Relaxed point defects in AgHg2GaTe4 (I-42m)

Each is one defect in a periodic cell, named by the atoms that it adds and removes. Nearby atoms may have rearranged, and its site needn't be the most stable one. Unless it was free, the lattice is the bulk crystal's, which may come from another functional.

One Te vacancy (Ag6Ga6Hg12Te23, charge +2), relaxed in r2SCAN+rVV10:
47
Lattice="3.2103 -9.6308 -6.2845 3.2103 9.6308 -6.2845 9.6308 -3.2103 6.2845" pbc="T T T"
Hg 6.481 -3.292 -9.436
Te 4.845 -1.565 -7.866
Te 7.977 -4.928 -7.77
Te 11.254 -1.595 -7.726
Te 4.84 4.841 -7.729
Ga 6.394 -6.456 -6.343
Ag 9.589 -3.287 -6.291
Ag 3.23 -3.213 -6.297
Ga 5.999 -0.402 -5.906
Te 8.052 -7.849 -4.854
Te 5.001 -4.799 -4.852
Te 14.355 -1.57 -4.853
Te 11.327 -4.855 -4.835
Te 8.008 -1.546 -4.817
Te 11.287 1.479 -4.825
Te 4.849 1.567 -4.768
Te 7.901 4.853 -4.845
Te 4.854 7.949 -4.846
Hg 6.875 -9.927 -3.551
Hg 2.89 -5.963 -3.575
Hg 9.603 6.363 -3.155
Hg 9.748 -6.394 -3.104
Hg 12.743 -3.131 -3.135
Hg 3.11 -0.012 -3.125
Hg 9.611 0.047 -3.084
Hg 6.496 3.171 -3.089
Hg 12.799 3.196 -3.145
Hg 6.447 -3.154 -3.049
Te 11.208 -8.106 -1.466
Te 8.173 -4.707 -1.514
Te 4.739 -1.623 -1.47
Te 1.61 1.668 -1.48
Te 11.191 4.765 -1.474
Te 11.158 -1.634 -1.436
Te 8.1 1.655 -1.406
Ga 9.622 -9.636 -0.058
Ga 3.204 -3.203 -0.055
Ga 9.65 -3.192 0.038
Ag 6.418 -0.014 0.022
Ag 12.802 -0.019 0.024
Ga 9.668 3.228 0.005
Ag 6.782 -6.075 0.339
Te 11.171 -4.797 1.46
Te 8.056 -1.69 1.48
Te 11.18 1.667 1.472
Hg 9.607 -0.007 3.089
Ag 9.628 -3.207 6.274

One Te vacancy (Ag6Ga6Hg12Te23, charge -2), relaxed in r2SCAN+rVV10:
47
Lattice="3.2103 -9.6308 -6.2845 3.2103 9.6308 -6.2845 9.6308 -3.2103 6.2845" pbc="T T T"
Ag 6.388 -0.08 -12.423
Hg 6.333 -3.072 -9.491
Hg 8.965 0.777 -9.011
Te 11.086 -1.308 -7.977
Te 5.084 4.64 -7.908
Te 7.964 -4.801 -7.797
Te 4.985 -1.476 -7.645
Ga 6.86 0.499 -6.572
Ag 9.721 -3.107 -6.358
Ga 12.783 -0.075 -6.365
Ga 6.488 -6.36 -6.302
Ag 3.292 3.245 -6.301
Ga 6.351 6.346 -6.323
Te 11.315 -4.851 -4.892
Te 7.899 -1.595 -4.916
Te 7.859 -8.033 -4.817
Te 4.867 -4.881 -4.836
Te 14.364 -1.498 -4.767
Te 4.799 1.431 -4.847
Te 11.251 1.391 -4.773
Te 7.869 4.754 -4.827
Te 5.011 7.966 -4.749
Hg 9.634 -6.493 -3.314
Hg 6.416 -3.183 -3.175
Hg 12.95 -3.332 -3.119
Hg 9.508 -0.262 -3.134
Hg 3.155 0.093 -3.057
Hg 6.196 3.079 -3.14
Hg 12.885 3.053 -3.136
Hg 9.47 6.4 -3.143
Hg 3.794 -6.91 -3.049
Te 11.142 -8.076 -1.483
Te 8.157 -4.758 -1.539
Te 4.719 -1.706 -1.458
Te 8.075 1.633 -1.522
Te 11.188 4.738 -1.519
Te 11.228 -1.709 -1.441
Te 1.592 1.698 -1.36
Ga 9.621 3.186 -0.057
Ag 12.85 -6.394 -0.045
Ga 9.655 -3.232 0.016
Ag 6.399 -0.002 -0.004
Ag 6.738 -6.196 0.28
Te 11.182 1.658 1.421
Te 11.171 -4.785 1.522
Te 8.059 -1.708 1.487
Hg 9.636 0 3.134

One Te vacancy (Ag6Ga6Hg12Te23, charge -1, atomic moments summing to 0.6 μB), relaxed in r2SCAN+rVV10:
47
Lattice="3.2103 -9.6308 -6.2845 3.2103 9.6308 -6.2845 9.6308 -3.2103 6.2845" pbc="T T T"
Hg 6.546 -3.161 -9.626
Te 11.138 -1.305 -8.045
Te 8.031 -4.892 -7.817
Te 4.989 -1.588 -7.803
Te 4.912 4.823 -7.829
Hg 7.91 1.754 -7.716
Ag 9.806 -3.15 -6.494
Ga 6.602 -6.51 -6.319
Ga 6.538 -0.034 -6.274
Ag 3.296 3.173 -6.275
Ga 6.385 6.404 -6.282
Ag 3.384 9.46 -6.177
Te 5.024 -4.803 -5.003
Te 11.347 -4.884 -4.914
Te 8.042 -1.672 -4.852
Te 14.446 -1.589 -4.866
Te 11.274 1.396 -4.912
Te 7.971 4.766 -4.895
Te 4.876 1.418 -4.799
Te 7.649 -8.158 -4.609
Te 5.201 8.038 -4.64
Hg 9.669 -6.659 -3.506
Hg 3.335 -6.272 -3.373
Hg 12.908 -3.277 -3.158
Hg 6.424 3.114 -3.163
Hg 12.773 3.117 -3.24
Hg 6.464 -3.269 -3.096
Hg 3.154 -0.081 -3.071
Hg 9.599 -0.093 -3.129
Hg 9.497 6.411 -3.059
Te 8.287 -4.82 -1.624
Te 11.17 -8.111 -1.537
Te 4.801 -1.714 -1.452
Te 11.25 -1.699 -1.476
Te 11.237 4.749 -1.505
Te 8.091 1.594 -1.435
Te 1.669 1.655 -1.449
Ga 9.627 -9.781 -0.157
Ag 12.834 -6.418 -0.105
Ga 9.699 3.171 -0.051
Ag 6.674 -6.276 0.028
Ga 9.648 -3.22 -0.028
Ag 6.293 0.093 0.141
Te 11.179 -4.805 1.436
Te 8.05 -1.734 1.438
Te 11.216 1.62 1.452
Hg 9.617 -0.074 3.103

One Te vacancy (Ag6Ga6Hg12Te23, charge -3, atomic moments summing to 0.7 μB), relaxed in r2SCAN+rVV10:
47
Lattice="3.2103 -9.6308 -6.2845 3.2103 9.6308 -6.2845 9.6308 -3.2103 6.2845" pbc="T T T"
Ag 6.486 -0.08 -12.409
Hg 6.407 -3.035 -9.62
Hg 6.679 2.124 -8.657
Te 11.152 -1.377 -8.043
Te 5.107 4.808 -7.875
Te 7.887 -4.826 -7.809
Te 4.801 -1.632 -7.746
Ga 6.471 0.293 -6.659
Ag 9.68 -3.096 -6.448
Ga 12.772 -0.165 -6.382
Ag 3.272 3.349 -6.389
Ga 6.438 -6.4 -6.261
Ga 6.319 6.471 -6.268
Ag 3.288 -3.412 -6.186
Te 7.873 -1.507 -4.999
Te 11.237 -4.874 -4.926
Te 4.776 1.524 -4.88
Te 7.919 4.791 -4.885
Te 7.785 -8.13 -4.827
Te 14.43 -1.449 -4.816
Te 11.336 1.486 -4.799
Te 4.748 -5.197 -4.641
Te 5.128 8.114 -4.614
Hg 9.541 -6.568 -3.354
Hg 6.328 -3.256 -3.417
Hg 12.966 -3.295 -3.303
Hg 9.56 -0.165 -3.25
Hg 6.268 3.164 -3.173
Hg 3.212 -0.019 -3.101
Hg 12.922 3.115 -3.08
Hg 9.503 6.369 -3.108
Hg 6.319 -8.16 -1.845
Te 8.203 -4.649 -1.631
Te 8.089 1.647 -1.556
Te 11.106 -8.089 -1.487
Te 4.792 -1.727 -1.5
Te 11.269 -1.656 -1.546
Te 1.636 1.657 -1.456
Te 11.22 4.764 -1.47
Ga 9.71 -3.176 -0.058
Ga 9.608 3.209 -0.068
Ag 6.397 0.035 -0.02
Ag 6.7 -6.188 0.096
Te 11.196 -4.787 1.439
Te 8.073 -1.73 1.434
Te 11.138 1.665 1.427
Hg 9.578 -0.026 3.148

One Ga vacancy (Ag6Ga5Hg12Te24, charge -3), relaxed in r2SCAN+rVV10:
47
Lattice="3.2103 -9.6308 -6.2845 3.2103 9.6308 -6.2845 9.6308 -3.2103 6.2845" pbc="T T T"
Ag 6.391 -0.027 -12.48
Hg 6.212 -3.112 -9.315
Te 11.278 -1.504 -7.766
Te 4.924 4.862 -7.757
Te 7.961 -4.838 -7.749
Te 5.02 -1.405 -7.555
Te 7.822 1.405 -7.564
Ag 9.549 3.145 -6.362
Ga 6.415 -6.375 -6.284
Ga 12.857 -0.023 -6.255
Ag 9.585 -3.129 -6.181
Ag 3.312 3.165 -6.18
Te 7.824 -1.416 -4.996
Te 5.025 1.392 -5.007
Te 7.97 -7.987 -4.866
Te 11.306 -4.87 -4.836
Te 4.88 -4.831 -4.817
Te 11.272 1.512 -4.808
Te 7.923 4.85 -4.809
Te 14.381 -1.52 -4.724
Te 4.891 7.948 -4.737
Hg 9.604 -6.407 -3.171
Hg 6.633 -3.133 -3.244
Hg 9.575 -0.279 -3.242
Hg 3.302 0.233 -3.243
Hg 6.162 3.125 -3.231
Hg 12.862 3.157 -3.15
Hg 6.302 -9.414 -3.059
Hg 3.46 -6.5 -3.052
Hg 9.566 6.411 -3.141
Hg 12.946 -3.409 -3.029
Te 4.732 -1.687 -1.557
Te 8.111 1.671 -1.593
Te 11.175 -8.077 -1.465
Te 11.17 4.742 -1.466
Te 8.075 -4.774 -1.434
Te 11.226 -1.679 -1.447
Te 1.646 1.651 -1.427
Ag 12.878 -6.341 -0.112
Ag 6.436 -0.011 -0.124
Ga 3.216 -3.165 0.004
Ga 9.665 -3.218 0.002
Ga 9.587 3.168 -0.034
Te 11.188 1.665 1.442
Te 11.195 -4.738 1.505
Te 8.073 -1.673 1.455
Hg 9.645 0 3.136

One Ga vacancy (Ag6Ga5Hg12Te24, charge -2, atomic moments summing to 0.7 μB), relaxed in r2SCAN+rVV10:
47
Lattice="3.2103 -9.6308 -6.2845 3.2103 9.6308 -6.2845 9.6308 -3.2103 6.2845" pbc="T T T"
Ag 6.402 -0.012 -12.466
Hg 6.216 -3.106 -9.331
Te 7.953 -4.841 -7.762
Te 11.27 -1.504 -7.767
Te 4.924 4.852 -7.758
Te 5.012 -1.417 -7.555
Te 7.825 1.401 -7.555
Ag 9.562 3.144 -6.369
Ga 6.416 -6.386 -6.292
Ga 12.858 -0.027 -6.263
Ag 9.586 -3.134 -6.22
Ag 3.302 3.167 -6.222
Te 7.812 -1.404 -4.983
Te 5.036 1.381 -5
Te 7.968 -7.99 -4.866
Te 11.294 -4.866 -4.832
Te 4.88 -4.834 -4.826
Te 11.276 1.518 -4.81
Te 7.933 4.844 -4.814
Te 14.386 -1.513 -4.719
Te 4.892 7.953 -4.732
Hg 9.609 -6.425 -3.172
Hg 6.6 -3.131 -3.232
Hg 9.568 -0.221 -3.239
Hg 3.306 0.208 -3.231
Hg 6.207 3.128 -3.229
Hg 12.849 3.168 -3.15
Hg 6.305 -9.408 -3.06
Hg 3.468 -6.498 -3.052
Hg 9.573 6.398 -3.139
Hg 12.957 -3.404 -3.046
Te 8.105 1.668 -1.569
Te 11.177 -8.078 -1.457
Te 4.733 -1.687 -1.543
Te 11.22 -1.682 -1.461
Te 8.074 -4.772 -1.448
Te 1.648 1.644 -1.441
Te 11.184 4.757 -1.45
Ag 12.871 -6.341 -0.096
Ag 6.435 -0.014 -0.105
Ga 3.208 -3.17 0.012
Ga 9.655 -3.216 0.001
Ga 9.602 3.18 -0.033
Te 11.187 1.651 1.45
Te 11.191 -4.741 1.506
Te 8.064 -1.678 1.462
Hg 9.63 -0.004 3.139

One interstitial Te atom (Ag6Ga6Hg12Te25, charge -2), relaxed in r2SCAN+rVV10:
49
Lattice="3.2103 -9.6308 -6.2845 3.2103 9.6308 -6.2845 9.6308 -3.2103 6.2845" pbc="T T T"
Hg 6.785 -3.587 -9.569
Hg 6.228 3.103 -9.154
Te 5.093 -2.002 -7.839
Te 11.433 -1.63 -7.734
Te 7.972 1.362 -7.695
Te 4.845 4.985 -7.657
Te 7.912 -4.374 -6.879
Ga 6.621 -0.491 -6.354
Ag 3.327 -3.404 -6.156
Ag 9.799 2.802 -6.11
Ga 6.526 -6.42 -5.994
Ag 10.205 -3.025 -5.691
Te 4.975 1.129 -5.094
Te 8.047 4.774 -5.051
Te 5.081 7.976 -4.854
Te 8.198 -8.096 -4.808
Te 14.493 -1.667 -4.764
Te 11.283 1.086 -4.566
Te 4.889 -5.037 -4.483
Te 11.663 -5.002 -4.502
Te 8.229 -1.434 -4.52
Hg 5.11 3.937 -4.272
Hg 7.709 1.246 -3.377
Hg 9.605 6.272 -3.285
Hg 12.619 3.116 -3.24
Hg 6.572 -9.622 -3.08
Hg 9.716 -6.452 -3.098
Hg 6.69 -3.329 -3.102
Hg 3.313 -0.018 -3.108
Hg 13.225 -3.147 -2.651
Te 10.993 -1.841 -1.742
Te 6.472 3.266 -1.706
Te 11.332 -8.224 -1.462
Te 5.037 -1.587 -1.511
Te 1.879 1.677 -1.365
Te 11.11 4.728 -1.447
Te 8.149 -4.982 -1.302
Te 9.319 1.091 -0.902
Ga 8.85 3.586 -0.532
Ag 12.812 -0.431 -0.195
Ga 3.448 -3.122 -0.103
Ag 6.852 -0.015 -0.052
Ga 9.825 -3.377 0.024
Ag 0.094 -0.065 -0.029
Ga 9.743 -9.669 0.055
Te 11.332 1.464 1.246
Te 11.289 -4.923 1.573
Te 8.303 -1.858 1.569
Hg 9.921 -0.049 3.094

One interstitial Te atom (Ag6Ga6Hg12Te25, charge -1, atomic moments summing to 0.6 μB), loosely relaxed in r2SCAN+rVV10:
49
Lattice="3.2103 -9.6308 -6.2845 3.2103 9.6308 -6.2845 9.6308 -3.2103 6.2845" pbc="T T T"
Hg 6.287 3.049 -9.203
Te 5.083 -1.939 -7.89
Te 11.397 -1.599 -7.744
Te 8.02 1.37 -7.696
Te 4.877 4.918 -7.693
Te 7.84 -4.367 -7.048
Ga 6.63 -0.476 -6.405
Ag 3.352 -3.364 -6.226
Ga 12.919 -0.028 -6.213
Ag 9.895 2.829 -6.157
Ag 3.337 2.944 -6.152
Ga 6.48 -6.441 -6.043
Ag 10.129 -3.055 -5.786
Te 8.128 4.783 -5.047
Te 8.199 -8.073 -4.859
Te 5.067 1.073 -4.932
Te 5.109 7.961 -4.891
Te 14.481 -1.669 -4.8
Te 8.205 -1.494 -4.562
Te 11.228 1.047 -4.557
Te 4.862 -5.038 -4.549
Te 11.582 -4.952 -4.488
Hg 5.374 4.02 -4.274
Hg 3.564 6.097 -3.39
Hg 7.432 0.991 -3.199
Hg 12.62 3.02 -3.242
Hg 9.61 6.312 -3.194
Hg 6.585 -9.579 -3.143
Hg 9.696 -6.5 -3.067
Hg 6.645 -3.369 -3.141
Hg 3.174 -0.111 -3.092
Hg 13.165 -3.135 -2.752
Te 11.179 -1.719 -1.514
Te 5.002 -1.631 -1.545
Te 6.529 3.337 -1.55
Te 11.156 4.705 -1.457
Te 11.302 -8.212 -1.439
Te 1.829 1.669 -1.392
Te 8.182 -4.915 -1.322
Te 9.235 1.086 -1.069
Ga 8.963 3.595 -0.463
Ga 3.449 -3.179 -0.137
Ag 6.835 -0.118 -0.071
Ag 0.088 -0.082 -0.014
Ga 9.849 -3.335 0.057
Te 11.284 1.594 1.341
Te 11.253 -4.984 1.555
Te 8.301 -1.847 1.597
Hg 9.886 0.004 3.098

One interstitial Ag atom (Ag7Ga6Hg12Te24, charge +1), relaxed in r2SCAN+rVV10:
49
Lattice="3.2103 -9.6308 -6.2845 3.2103 9.6308 -6.2845 9.6308 -3.2103 6.2845" pbc="T T T"
Hg 6.409 3.29 -9.353
Hg 6.664 -3.068 -9.245
Te 7.967 1.552 -7.774
Te 8.028 -4.899 -7.67
Te 4.871 -1.571 -7.703
Te 11.229 -1.459 -7.727
Te 4.822 4.866 -7.675
Ga 6.433 -6.467 -6.258
Ag 3.212 -3.286 -6.28
Ga 6.41 0.047 -6.294
Ag 9.652 3.154 -6.29
Ag 9.611 -3.125 -6.24
Te 8.059 -8.017 -4.892
Te 4.736 1.534 -4.918
Te 7.967 4.85 -4.865
Te 4.88 8.009 -4.855
Te 4.9 -4.907 -4.804
Te 11.255 -4.84 -4.821
Te 7.896 -1.52 -4.797
Te 14.457 -1.462 -4.842
Te 11.311 1.543 -4.786
Hg 13.101 -3.354 -3.35
Hg 6.167 3.312 -3.37
Hg 6.43 -9.553 -3.22
Hg 9.586 -6.421 -3.154
Hg 9.626 -0.023 -3.171
Hg 6.384 -3.215 -3.117
Hg 3.249 -0.057 -3.113
Hg 9.379 6.288 -2.939
Te 11.202 -1.853 -1.594
Te 8.066 1.828 -1.605
Te 11.165 -8.081 -1.497
Te 8.058 -4.789 -1.471
Te 1.706 1.668 -1.505
Te 11.209 4.78 -1.466
Te 4.812 -1.635 -1.408
Ga 9.636 -9.599 0.003
Ga 9.653 -3.306 0.009
Ga 3.214 -3.191 -0.009
Ag 6.688 -0.025 -0.019
Ag 9.639 -0.01 -0.001
Ag 12.572 0.027 -0.027
Ga 9.618 3.284 -0.002
Te 11.229 -4.813 1.482
Te 8.072 -1.86 1.584
Te 11.191 1.846 1.593
Hg 9.663 -6.433 3.15
Hg 9.622 -0.008 3.155
Ag 9.639 -3.153 6.244

One interstitial Hg atom (Ag6Ga6Hg13Te24, charge +2), relaxed in r2SCAN+rVV10:
49
Lattice="3.2103 -9.6308 -6.2845 3.2103 9.6308 -6.2845 9.6308 -3.2103 6.2845" pbc="T T T"
Hg 6.41 3.317 -9.318
Hg 6.759 -3.041 -9.185
Te 7.964 1.553 -7.779
Te 8.063 -4.93 -7.652
Te 4.868 -1.593 -7.718
Te 11.196 -1.411 -7.726
Te 4.808 4.871 -7.647
Ag 3.239 -3.314 -6.278
Ga 6.394 0.052 -6.327
Ag 9.643 3.14 -6.29
Ga 6.444 -6.482 -6.248
Ag 9.603 -3.09 -6.248
Te 8.092 -8.026 -4.903
Te 4.687 1.508 -4.948
Te 7.966 4.833 -4.859
Te 4.868 8.014 -4.863
Te 4.912 -4.924 -4.797
Te 11.242 -4.791 -4.813
Te 7.831 -1.545 -4.816
Te 14.481 -1.422 -4.845
Te 11.341 1.577 -4.793
Hg 6.072 3.335 -3.452
Hg 13.192 -3.373 -3.408
Hg 6.415 -9.522 -3.259
Hg 9.618 -0.032 -3.336
Hg 9.584 -6.402 -3.179
Hg 6.371 -3.245 -3.093
Hg 3.281 -0.105 -3.104
Hg 9.277 6.269 -2.874
Te 11.166 -1.884 -1.64
Te 8.091 1.851 -1.637
Te 11.143 -8.048 -1.49
Te 8.053 -4.813 -1.469
Te 1.747 1.632 -1.497
Te 11.214 4.818 -1.483
Te 4.836 -1.65 -1.38
Ag 12.84 -12.761 -0.037
Ga 9.637 -9.593 0
Ga 9.663 -3.375 0.015
Ga 3.216 -3.191 0.011
Ag 6.728 -0.043 -0.011
Hg 9.633 -0.015 -0.002
Ag 12.529 0.035 -0.028
Ga 9.609 3.357 -0.008
Te 11.258 -4.843 1.488
Te 8.108 -1.901 1.632
Te 11.156 1.888 1.629
Hg 9.678 -6.418 3.177
Hg 9.628 -0.015 3.302

One interstitial Hg atom (Ag6Ga6Hg13Te24, charge +1, atomic moments summing to 0.7 μB), relaxed in r2SCAN+rVV10:
49
Lattice="3.2103 -9.6308 -6.2845 3.2103 9.6308 -6.2845 9.6308 -3.2103 6.2845" pbc="T T T"
Hg 6.396 3.291 -9.34
Hg 6.697 -3.071 -9.241
Te 7.961 1.557 -7.764
Te 8.048 -4.908 -7.67
Te 4.886 -1.578 -7.718
Te 11.207 -1.448 -7.703
Te 4.817 4.884 -7.672
Ga 6.448 -6.462 -6.26
Ag 3.236 -3.291 -6.289
Ga 6.387 0.053 -6.301
Ag 9.63 3.165 -6.271
Ag 9.605 -3.127 -6.221
Te 8.076 -8.006 -4.884
Te 14.474 -1.456 -4.862
Te 4.696 1.545 -4.948
Te 7.939 4.86 -4.863
Te 4.898 -4.921 -4.804
Te 11.279 -4.831 -4.824
Te 7.851 -1.536 -4.804
Te 11.334 1.573 -4.795
Te 4.895 8.031 -4.844
Hg 6.15 3.289 -3.386
Hg 13.127 -3.34 -3.349
Hg 9.622 -0.024 -3.277
Hg 6.439 -9.529 -3.213
Hg 9.61 -6.391 -3.174
Hg 6.384 -3.254 -3.103
Hg 3.277 -0.078 -3.134
Hg 9.349 6.299 -2.932
Te 11.214 -1.895 -1.667
Te 8.033 1.856 -1.67
Te 11.155 -8.066 -1.491
Te 8.062 -4.808 -1.463
Te 1.741 1.635 -1.492
Te 11.187 4.778 -1.457
Te 4.824 -1.646 -1.414
Ag 12.551 0.049 -0.052
Ga 9.637 -9.596 0.003
Ga 9.656 -3.323 0.011
Ga 3.211 -3.172 -0.001
Ag 6.674 -0.038 -0.016
Hg 9.619 -0.021 -0.01
Ga 9.614 3.271 0.002
Te 11.24 -4.825 1.477
Te 8.053 -1.912 1.659
Te 11.216 1.882 1.667
Hg 9.66 -6.397 3.174
Hg 9.639 -0.022 3.246
Ag 9.639 -3.168 6.234

One interstitial Ga atom (Ag6Ga7Hg12Te24, charge +3), relaxed in r2SCAN+rVV10:
49
Lattice="3.2103 -9.6308 -6.2845 3.2103 9.6308 -6.2845 9.6308 -3.2103 6.2845" pbc="T T T"
Hg 6.784 -3.079 -9.149
Te 11.19 -1.375 -7.757
Te 7.953 1.548 -7.767
Te 8.11 -4.976 -7.654
Te 4.85 -1.615 -7.74
Te 4.84 4.884 -7.679
Ag 3.227 -3.3 -6.268
Ag 9.644 -3.093 -6.287
Ga 6.394 0.019 -6.344
Ag 9.649 3.136 -6.316
Ga 6.426 6.421 -6.252
Ga 6.443 -6.469 -6.238
Te 7.822 -1.602 -4.853
Te 4.727 1.453 -4.902
Te 8.014 4.841 -4.855
Te 4.811 7.969 -4.879
Te 8.032 -8.006 -4.842
Te 4.907 -4.907 -4.815
Te 11.246 -4.771 -4.796
Te 14.465 -1.388 -4.834
Te 11.362 1.618 -4.803
Hg 9.606 -0.027 -3.51
Hg 6.092 3.351 -3.497
Hg 13.224 -3.363 -3.425
Hg 6.316 -9.551 -3.278
Hg 9.585 -6.388 -3.192
Hg 6.377 -3.271 -3.089
Hg 3.254 -0.132 -3.095
Hg 3.238 -6.314 -3.044
Hg 9.27 6.294 -2.854
Te 11.071 -1.718 -1.557
Te 11.121 -8.013 -1.47
Te 8.064 -4.805 -1.467
Te 1.768 1.597 -1.454
Te 8.213 1.687 -1.508
Te 11.213 4.84 -1.486
Te 4.809 -1.69 -1.401
Ag 12.803 -12.738 -0.009
Ga 9.622 -9.584 -0.005
Ga 9.665 -3.37 0.009
Ag 6.512 -0.018 -0.002
Ga 9.664 -0.006 -0.014
Ag 12.723 0.01 -0.022
Ga 9.618 3.388 0.009
Te 11.243 -4.831 1.481
Te 8.216 -1.713 1.519
Te 11.063 1.728 1.536
Hg 9.681 -6.393 3.2
Hg 9.625 -0.028 3.468

One interstitial Ga atom (Ag6Ga7Hg12Te24, charge +2, atomic moments summing to 0.6 μB), relaxed in r2SCAN+rVV10:
49
Lattice="3.2103 -9.6308 -6.2845 3.2103 9.6308 -6.2845 9.6308 -3.2103 6.2845" pbc="T T T"
Hg 6.669 -3.125 -9.253
Te 7.946 1.557 -7.758
Te 8.06 -4.935 -7.682
Te 4.859 -1.594 -7.745
Te 11.214 -1.428 -7.739
Te 4.838 4.88 -7.69
Ag 3.233 -3.28 -6.276
Ag 9.622 -3.123 -6.275
Ga 6.392 0.019 -6.323
Ag 9.638 3.158 -6.297
Ga 6.424 6.428 -6.269
Ga 6.445 -6.458 -6.246
Te 4.756 1.507 -4.898
Te 7.997 4.858 -4.853
Te 4.851 7.984 -4.857
Te 8.025 -8.007 -4.841
Te 4.904 -4.902 -4.809
Te 11.254 -4.801 -4.803
Te 7.853 -1.573 -4.833
Te 14.456 -1.437 -4.844
Te 11.347 1.595 -4.811
Hg 9.617 -0.016 -3.383
Hg 6.212 3.29 -3.377
Hg 13.115 -3.309 -3.341
Hg 6.354 -9.557 -3.217
Hg 9.605 -6.407 -3.18
Hg 3.215 -6.334 -3.072
Hg 6.391 -3.254 -3.094
Hg 3.256 -0.081 -3.119
Hg 9.38 6.356 -2.957
Te 11.143 -1.774 -1.584
Te 11.143 -8.04 -1.47
Te 8.071 -4.805 -1.469
Te 1.746 1.619 -1.459
Te 8.123 1.742 -1.549
Te 11.199 4.817 -1.485
Te 4.8 -1.672 -1.417
Ag 12.827 -12.781 -0.017
Ga 9.629 -9.596 -0.004
Ga 9.663 -3.349 0.01
Ag 6.534 -0.022 0.005
Ga 9.648 -0.016 -0.025
Ag 12.686 0.019 -0.03
Ga 9.616 3.347 0.003
Te 11.237 -4.823 1.486
Te 8.141 -1.775 1.555
Te 11.127 1.773 1.566
Hg 9.662 -6.402 3.186
Hg 9.632 -0.024 3.351

Te in place of one Ag atom (Ag5Ga6Hg12Te25, charge +1), loosely relaxed in r2SCAN+rVV10:
48
Lattice="3.2103 -9.6308 -6.2845 3.2103 9.6308 -6.2845 9.6308 -3.2103 6.2845" pbc="T T T"
Hg 6.215 -3.29 -9.47
Te 8.044 -4.746 -7.843
Te 4.855 -1.517 -7.792
Te 11.351 -1.502 -7.824
Te 7.932 1.555 -7.802
Te 4.822 4.865 -7.754
Ga 6.588 -6.257 -6.276
Ag 3.24 -3.148 -6.258
Ag 9.712 -3.132 -6.349
Ga 6.43 0.002 -6.315
Ag 9.62 3.158 -6.313
Ga 6.482 6.279 -6.331
Te 3.857 -9.056 -5.917
Te 11.22 -4.936 -4.892
Te 7.969 -1.566 -4.883
Te 8.012 -7.936 -4.845
Te 4.909 -4.84 -4.839
Te 4.846 1.494 -4.84
Te 11.247 1.573 -4.781
Te 7.993 4.773 -4.801
Te 14.23 -1.383 -4.746
Te 5.068 7.768 -4.699
Hg 3.288 -0.249 -3.267
Hg 12.737 -3.336 -3.204
Hg 6.467 -3.195 -3.163
Hg 9.586 -0.034 -3.173
Hg 6.377 3.146 -3.151
Hg 6.473 -9.528 -3.138
Hg 9.595 -6.38 -3.112
Hg 3.229 -6.316 -3.139
Hg 12.669 3.261 -3.012
Hg 9.64 6.213 -3.027
Te 1.954 1.927 -1.685
Te 11.167 -1.697 -1.518
Te 7.976 1.533 -1.491
Te 11.173 -8.009 -1.417
Te 8.058 -4.751 -1.449
Te 4.774 -1.721 -1.441
Te 11.127 4.716 -1.227
Ga 9.511 3.082 -0.061
Ga 9.545 -9.54 -0.044
Ga 9.646 -3.215 -0.009
Ag 12.823 -0.059 -0.029
Ag 6.406 -0.098 0.076
Te 11.085 1.549 1.418
Te 11.076 -4.84 1.49
Te 8.024 -1.808 1.512
Hg 9.349 0.049 3.069

Te in place of one Ga atom (Ag6Ga5Hg12Te25, charge +1), loosely relaxed in r2SCAN+rVV10:
48
Lattice="3.2103 -9.6308 -6.2845 3.2103 9.6308 -6.2845 9.6308 -3.2103 6.2845" pbc="T T T"
Hg 6.478 -3.269 -9.508
Te 8.133 1.743 -7.952
Te 4.74 -1.687 -7.908
Te 11.302 -1.561 -7.769
Te 7.939 -4.859 -7.73
Te 4.868 4.893 -7.745
Ga 6.417 -6.432 -6.282
Ag 9.695 -3.262 -6.337
Ga 12.823 -0.006 -6.29
Ga 6.428 6.417 -6.276
Te 6.444 0.021 -6.238
Te 8.004 -7.968 -4.872
Te 4.89 -4.856 -4.842
Te 11.281 -4.927 -4.84
Te 14.379 -1.552 -4.837
Te 11.301 1.529 -4.807
Te 7.972 4.875 -4.817
Te 4.884 7.975 -4.831
Te 8.143 -1.79 -4.623
Te 4.677 1.738 -4.622
Hg 6.508 -9.668 -3.211
Hg 9.613 -6.442 -3.15
Hg 3.126 -6.332 -3.222
Hg 12.764 -3.179 -3.234
Hg 3.102 -0.041 -3.056
Hg 9.709 -0.005 -3.091
Hg 12.825 3.213 -3.137
Hg 6.472 3.277 -3.068
Hg 6.343 -3.302 -3.029
Te 11.151 -8.107 -1.479
Te 8.107 1.65 -1.486
Te 11.178 4.76 -1.473
Te 8.133 -4.774 -1.442
Te 4.752 -1.651 -1.445
Te 11.23 -1.689 -1.431
Te 1.613 1.69 -1.436
Ag 12.787 -6.466 0.004
Ag 6.471 -6.388 0.041
Ga 9.655 -3.21 0.019
Ag 6.46 -0.009 -0.027
Ag 12.787 0.075 -0.024
Ga 9.638 3.21 -0.023
Ag 12.826 6.404 -0.001
Te 11.181 -4.777 1.475
Te 8.09 -1.676 1.454
Te 11.129 1.663 1.471
Hg 6.436 -3.216 3.126
Hg 9.598 -0.012 3.135
